Relaxed structures from a DFT study of Ti substituting for Al at the Σ3 (112)[1-10] symmetric tilt grain boundary in L12 Al3Sc

They can include metastable forms and reference structures, such as a clean host or a free molecule. Learned potentials proposed many of the starting structures, and made any amorphous part.

A slab (Al179Sc60Ti, net moment 2.9 μB), relaxed in r2SCAN with the first 40 atoms held:
240
Lattice="11.5587 7.0782 0 -11.5587 7.0782 0 0 0 37.88" pbc="T T F"
Sc -2.837 4.815 17.928
Sc 2.929 4.818 17.918
Sc -2.837 11.892 17.928
Sc 2.929 11.896 17.918
Al -5.735 4.847 17.97
Al 0.047 4.75 18.023
Al 5.824 4.847 17.97
Al 0.047 11.828 18.023
Al -9.948 7.14 18.99
Al -1.516 7.138 18.99
Al 1.611 7.14 18.99
Al 10.043 7.139 18.99
Al -7.164 7.185 18.992
Al -4.304 7.18 18.992
Al 4.395 7.185 18.992
Al 7.255 7.18 18.992
Sc 0.047 2.251 20.009
Sc 0.047 9.329 20.009
Al -7.126 4.617 20.231
Al -4.346 4.615 20.234
Al 4.433 4.617 20.231
Al 7.213 4.615 20.234
Al -1.445 4.704 20.295
Al 1.534 4.707 20.292
Al -1.445 11.782 20.295
Al 1.534 11.785 20.292
Sc -2.911 2.212 20.728
Sc 2.998 2.212 20.741
Al -5.736 9.197 20.747
Al 5.823 9.198 20.747
Sc -2.911 9.29 20.728
Sc 2.998 9.29 20.741
Al -7.139 6.947 21.748
Al 4.42 6.946 21.748
Al -10.132 7.026 21.709
Al -1.352 7.026 21.714
Al 1.427 7.026 21.709
Al 10.207 7.026 21.714
Al -4.331 6.947 21.751
Al 7.228 6.947 21.751
Al -2.567 7.102 6.491
Al 8.866 7.081 6.522
Al 0.059 0.618 6.596
Al 5.886 7.259 6.648
Al 0.135 7.654 6.58
Al -5.434 7.041 6.666
Al 1.75 2.507 7.138
Al -1.682 2.493 7.19
Al -7.075 9.406 7.222
Al -1.615 9.543 7.193
Al 4.399 9.486 7.242
Al 1.698 9.624 7.154
Al -4.285 9.421 7.256
Al 7.272 9.447 7.286
Sc -0.046 4.936 7.453
Sc -0.038 12.043 7.45
Ti 5.855 4.776 7.933
Al -5.776 4.754 8.005
Sc 3.042 4.807 7.989
Sc -2.986 4.802 8.115
Sc -2.925 11.834 8.14
Sc 2.996 11.887 8.051
Al -10.02 7.192 8.793
Al 1.542 7.183 8.814
Al -7.172 7.2 8.892
Al -1.396 7.176 8.918
Al 4.417 7.178 8.933
Al 10.123 7.192 8.916
Al -4.221 7.215 9.031
Al 7.271 7.165 8.984
Al 2.958 2.446 9.697
Sc 0.056 2.482 9.673
Al 2.948 9.517 9.711
Sc 0.054 9.573 9.695
Al -2.855 2.436 9.768
Sc -5.718 9.545 9.827
Al -2.834 9.51 9.795
Sc 5.828 9.558 9.842
Al -1.351 4.853 10.485
Al 1.477 4.865 10.452
Al 4.404 4.856 10.523
Al -1.369 11.94 10.519
Al 1.453 11.956 10.476
Al -7.2 4.844 10.583
Al -4.292 4.838 10.617
Al 7.238 4.851 10.578
Al 0.059 0.135 11.382
Sc -8.628 7.209 11.421
Al -5.739 7.191 11.446
Al 0.066 7.207 11.384
Sc 2.931 7.206 11.435
Sc -2.827 7.183 11.474
Al 5.82 7.2 11.45
Sc 8.722 7.197 11.477
Al 1.482 2.488 12.227
Al 1.487 9.57 12.237
Al -1.378 2.482 12.251
Al 7.275 9.547 12.307
Al -7.183 9.557 12.28
Al -4.279 9.553 12.306
Al -1.376 9.553 12.264
Al 4.372 9.551 12.296
Sc -5.736 4.84 13.092
Al -2.824 4.821 13.088
Sc 0.055 4.848 13.05
Al 2.925 4.834 13.055
Sc 5.821 4.843 13.098
Al -2.833 11.903 13.082
Sc 0.047 11.928 13.057
Al 2.919 11.915 13.069
Al -10.072 7.217 13.927
Al -7.193 7.216 13.931
Al -4.28 7.213 13.947
Al -1.384 7.211 13.943
Al 1.489 7.213 13.931
Al 4.365 7.214 13.938
Al 10.171 7.215 13.943
Al 7.279 7.215 13.951
Sc -2.842 2.478 14.846
Al 0.048 2.478 14.793
Sc 2.938 2.486 14.823
Al -5.734 9.571 14.816
Sc -2.843 9.557 14.845
Al 0.046 9.555 14.801
Sc 2.935 9.562 14.838
Al 5.824 9.571 14.82
Al 1.477 4.849 15.547
Al -7.185 4.87 15.548
Al 4.375 4.869 15.549
Al 1.477 11.93 15.548
Al -1.381 4.846 15.555
Al -4.282 4.865 15.555
Al 7.275 4.865 15.558
Al -1.384 11.927 15.556
Sc -5.735 7.218 16.412
Sc 5.824 7.218 16.416
Sc 0.047 0.117 16.475
Al -8.611 7.221 16.454
Al -2.857 7.215 16.465
Sc 0.046 7.193 16.476
Al 2.948 7.218 16.455
Al 8.702 7.214 16.463
Al 1.544 2.397 17.446
Al -1.45 2.395 17.456
Al -1.449 9.473 17.453
Al 1.545 9.473 17.453
Al -7.156 9.506 17.555
Al -4.309 9.503 17.567
Al 4.404 9.507 17.56
Al 7.249 9.504 17.573
Al -2.857 4.577 22.625
Al 2.944 4.574 22.624
Al -2.857 11.655 22.625
Al 2.944 11.652 22.624
Sc -5.739 4.563 22.656
Sc 0.046 4.616 22.652
Sc 5.82 4.564 22.656
Sc 0.046 11.694 22.651
Al -1.382 2.222 23.289
Al 1.465 2.22 23.291
Al -4.29 9.28 23.35
Al -1.382 9.3 23.289
Al 1.465 9.298 23.291
Al 7.268 9.28 23.35
Al -7.175 9.281 23.355
Al 4.383 9.28 23.355
Sc -8.63 6.974 24.237
Al -5.73 6.966 24.233
Al 0.036 6.984 24.223
Sc 2.929 6.974 24.237
Al 5.828 6.966 24.233
Al 0.036 14.063 24.223
Sc -2.843 6.972 24.262
Sc 8.715 6.971 24.262
Al -7.177 4.61 25.11
Al -4.293 4.611 25.101
Al -1.399 4.612 25.089
Al 1.488 4.612 25.101
Al 4.381 4.61 25.111
Al 7.265 4.611 25.101
Al -1.399 11.69 25.089
Al 1.488 11.691 25.1
Al -2.841 2.235 25.895
Sc 0.035 2.25 25.861
Al 2.933 2.244 25.914
Sc -5.723 9.32 25.879
Al -2.841 9.313 25.895
Sc 0.035 9.328 25.861
Al 2.933 9.321 25.914
Sc 5.836 9.32 25.879
Al -10.11 6.968 26.729
Al -7.14 6.963 26.732
Al 1.447 6.968 26.728
Al 4.419 6.963 26.731
Al -4.29 6.959 26.797
Al -1.398 6.962 26.791
Al 7.269 6.959 26.797
Al 10.16 6.963 26.791
Sc -2.844 4.563 27.541
Sc -2.843 11.642 27.541
Al -5.717 4.586 27.65
Al 0.028 4.588 27.64
Sc 2.933 4.628 27.609
Al 5.842 4.586 27.65
Al 0.028 11.666 27.639
Sc 2.933 11.706 27.607
Al 1.449 2.273 28.44
Al -1.379 9.305 28.45
Al -7.139 9.352 28.442
Al 1.448 9.353 28.44
Al 4.42 9.353 28.442
Al -1.379 2.227 28.451
Al -4.306 9.303 28.456
Al 7.253 9.303 28.455
Al -8.625 7.111 28.994
Al 2.934 7.116 28.989
Al -2.843 6.848 29.33
Al 8.715 6.848 29.33
Sc -5.773 6.954 29.366
Sc 0.089 6.953 29.363
Sc 5.784 6.954 29.367
Sc 0.089 14.031 29.363
Al -7.06 4.492 30.185
Al -4.261 4.542 30.177
Al -1.426 4.542 30.18
Al 1.364 4.491 30.178
Al 4.503 4.489 30.185
Al 7.298 4.541 30.178
Al -1.425 11.621 30.18
Al 1.367 11.572 30.178
Sc -2.841 2.107 30.911
Sc 2.938 2.116 30.924
Al 0.012 2.338 30.923
Sc -2.84 9.186 30.911
Sc 2.938 9.194 30.923
Al -5.7 9.416 30.929
Al 0.014 9.418 30.922
Al 5.857 9.418 30.928
Al -8.632 6.22 31.408
Al 2.927 6.218 31.4
